Relaxed surfaces of Cu9Be3Hg4Ge4Te20 (I-4)

Miller indices refer to the conventional cell with roughly a = 6.1 Å, c = 59.6 Å. A slab's termination, or an adsorbate's site, needn't be the most stable one. Unless it was free, the lattice is the bulk crystal's, which may come from another functional.

A (001) slab with H added as an adsorbate (3 Be, 9 Cu, 4 Ge, 1 H, 4 Hg and 20 Te atoms), relaxed in RPBE with the first 35 atoms held:
41
Lattice="6.2371 0 0 0 6.2371 0 0 0 44.4719" pbc="T T F"
Cu 0 3.119 7.066
Te 1.593 1.279 7.255
Te 4.644 4.958 7.255
Ge 0 0 8.984
Hg 3.119 3.119 8.975
Te 4.767 1.472 10.703
Te 1.47 4.765 10.703
Cu 3.119 0 12.107
Cu 0 3.119 12.107
Te 1.647 1.648 13.512
Te 4.59 4.589 13.512
Hg 0 0 15.24
Ge 3.119 3.119 15.231
Te 4.58 1.645 16.955
Te 1.657 4.592 16.955
Cu 0 3.119 18.334
Cu 3.119 0 18.387
Te 1.444 1.473 19.764
Te 4.793 4.764 19.764
Hg 3.119 3.119 21.436
Ge 0 0 21.526
Te 4.683 1.467 23.221
Te 1.554 4.77 23.221
Be 3.119 0 24.593
Cu 0 3.119 24.585
Te 1.706 1.574 25.886
Te 4.531 4.663 25.886
Cu 0 0 27.239
Be 3.119 3.119 27.239
Te 4.663 1.706 28.593
Te 1.574 4.531 28.593
Cu 3.119 0 29.894
Be 0 3.119 29.886
Te 1.467 1.554 31.258
Te 4.77 4.683 31.258
Ge 0.327 5.919 32.926
Hg 3.274 3 33.173
Te 4.881 1.001 34.557
Cu 0.353 2.661 35.15
Te 2.157 4.282 35.602
H 3.018 3.233 36.61

A (001) slab with H added as an adsorbate (3 Be, 9 Cu, 4 Ge, 1 H, 4 Hg and 20 Te atoms), relaxed in RPBE with the first 35 atoms held:
41
Lattice="6.2371 0 0 0 6.2371 0 0 0 44.4719" pbc="T T F"
Cu 0 3.119 7.107
Te 4.648 1.261 7.259
Te 1.589 4.976 7.259
Hg 3.119 3.119 8.929
Ge 0 0 9.019
Te 1.467 1.554 10.714
Te 4.77 4.683 10.714
Cu 3.119 0 12.078
Be 0 3.119 12.086
Te 4.663 1.706 13.379
Te 1.574 4.531 13.379
Cu 0 0 14.732
Be 3.119 3.119 14.732
Te 1.706 1.574 16.086
Te 4.531 4.663 16.086
Be 3.119 0 17.379
Cu 0 3.119 17.387
Te 4.683 1.467 18.751
Te 1.554 4.77 18.751
Ge 0 0 20.446
Hg 3.119 3.119 20.536
Te 1.444 1.473 22.208
Te 4.793 4.764 22.208
Cu 3.119 0 23.585
Cu 0 3.119 23.637
Te 4.58 1.645 25.017
Te 1.657 4.592 25.017
Hg 0 0 26.732
Ge 3.119 3.119 26.741
Te 1.647 1.648 28.46
Te 4.59 4.589 28.46
Cu 3.119 0 29.865
Cu 0 3.119 29.865
Te 4.767 1.472 31.269
Te 1.47 4.765 31.269
H 2.482 3.765 32.214
Ge 0.041 6.222 33.213
Hg 3.684 2.575 33.713
Te 4.768 4.82 35.101
Te 1.713 1.113 35.151
Cu 0.183 3.019 35.232

A (001) slab (3 Be, 9 Cu, 4 Ge, 4 Hg and 20 Te atoms), relaxed in RPBE with the first 35 atoms held:
40
Lattice="6.2371 0 0 0 6.2371 0 0 0 44.4719" pbc="T T F"
Cu 0 3.119 7.066
Te 1.593 1.279 7.255
Te 4.644 4.958 7.255
Ge 0 0 8.984
Hg 3.119 3.119 8.975
Te 4.767 1.472 10.703
Te 1.47 4.765 10.703
Cu 3.119 0 12.107
Cu 0 3.119 12.107
Te 1.647 1.648 13.512
Te 4.59 4.589 13.512
Hg 0 0 15.24
Ge 3.119 3.119 15.231
Te 4.58 1.645 16.955
Te 1.657 4.592 16.955
Cu 0 3.119 18.334
Cu 3.119 0 18.387
Te 1.444 1.473 19.764
Te 4.793 4.764 19.764
Hg 3.119 3.119 21.436
Ge 0 0 21.526
Te 4.683 1.467 23.221
Te 1.554 4.77 23.221
Be 3.119 0 24.593
Cu 0 3.119 24.585
Te 1.706 1.574 25.886
Te 4.531 4.663 25.886
Cu 0 0 27.239
Be 3.119 3.119 27.239
Te 4.663 1.706 28.593
Te 1.574 4.531 28.593
Cu 3.119 0 29.894
Be 0 3.119 29.886
Te 1.467 1.554 31.258
Te 4.77 4.683 31.258
Ge 0.004 6.234 32.924
Hg 3.123 3.113 33.11
Te 4.671 1.25 34.714
Te 1.583 4.993 34.713
Cu 0.019 3.114 34.873

A (001) slab with CO added as an adsorbate (3 Be, 1 C, 9 Cu, 4 Ge, 4 Hg, 1 O and 20 Te atoms), relaxed in RPBE with the first 35 atoms held:
42
Lattice="6.2371 0 0 0 6.2371 0 0 0 44.4719" pbc="T T F"
Cu 0 3.119 7.107
Te 4.648 1.261 7.259
Te 1.589 4.976 7.259
Hg 3.119 3.119 8.929
Ge 0 0 9.019
Te 1.467 1.554 10.714
Te 4.77 4.683 10.714
Cu 3.119 0 12.078
Be 0 3.119 12.086
Te 4.663 1.706 13.379
Te 1.574 4.531 13.379
Cu 0 0 14.732
Be 3.119 3.119 14.732
Te 1.706 1.574 16.086
Te 4.531 4.663 16.086
Be 3.119 0 17.379
Cu 0 3.119 17.387
Te 4.683 1.467 18.751
Te 1.554 4.77 18.751
Ge 0 0 20.446
Hg 3.119 3.119 20.536
Te 1.444 1.473 22.208
Te 4.793 4.764 22.208
Cu 3.119 0 23.585
Cu 0 3.119 23.637
Te 4.58 1.645 25.017
Te 1.657 4.592 25.017
Hg 0 0 26.732
Ge 3.119 3.119 26.741
Te 1.647 1.648 28.46
Te 4.59 4.589 28.46
Cu 3.119 0 29.865
Cu 0 3.119 29.865
Te 4.767 1.472 31.269
Te 1.47 4.765 31.269
Ge 0.007 0.016 32.957
Hg 3.15 3.132 33.046
Te 1.552 1.318 34.699
Te 4.766 4.864 34.694
Cu 0.446 3.418 35.632
C 1.127 3.994 37.264
O 1.48 4.33 38.305

A (001) slab with CO added as an adsorbate (3 Be, 1 C, 9 Cu, 4 Ge, 4 Hg, 1 O and 20 Te atoms), relaxed in RPBE with the first 35 atoms held:
42
Lattice="6.2371 0 0 0 6.2371 0 0 0 44.4719" pbc="T T F"
Cu 0 3.119 7.066
Te 1.593 1.279 7.255
Te 4.644 4.958 7.255
Ge 0 0 8.984
Hg 3.119 3.119 8.975
Te 4.767 1.472 10.703
Te 1.47 4.765 10.703
Cu 3.119 0 12.107
Cu 0 3.119 12.107
Te 1.647 1.648 13.512
Te 4.59 4.589 13.512
Hg 0 0 15.24
Ge 3.119 3.119 15.231
Te 4.58 1.645 16.955
Te 1.657 4.592 16.955
Cu 0 3.119 18.334
Cu 3.119 0 18.387
Te 1.444 1.473 19.764
Te 4.793 4.764 19.764
Hg 3.119 3.119 21.436
Ge 0 0 21.526
Te 4.683 1.467 23.221
Te 1.554 4.77 23.221
Be 3.119 0 24.593
Cu 0 3.119 24.585
Te 1.706 1.574 25.886
Te 4.531 4.663 25.886
Cu 0 0 27.239
Be 3.119 3.119 27.239
Te 4.663 1.706 28.593
Te 1.574 4.531 28.593
Cu 3.119 0 29.894
Be 0 3.119 29.886
Te 1.467 1.554 31.258
Te 4.77 4.683 31.258
Ge 0.006 6.223 32.915
Hg 3.147 3.104 33.1
Te 4.765 1.344 34.693
Te 1.553 4.948 34.689
Cu 0.434 2.835 35.602
C 1.112 2.279 37.243
O 1.462 1.959 38.29
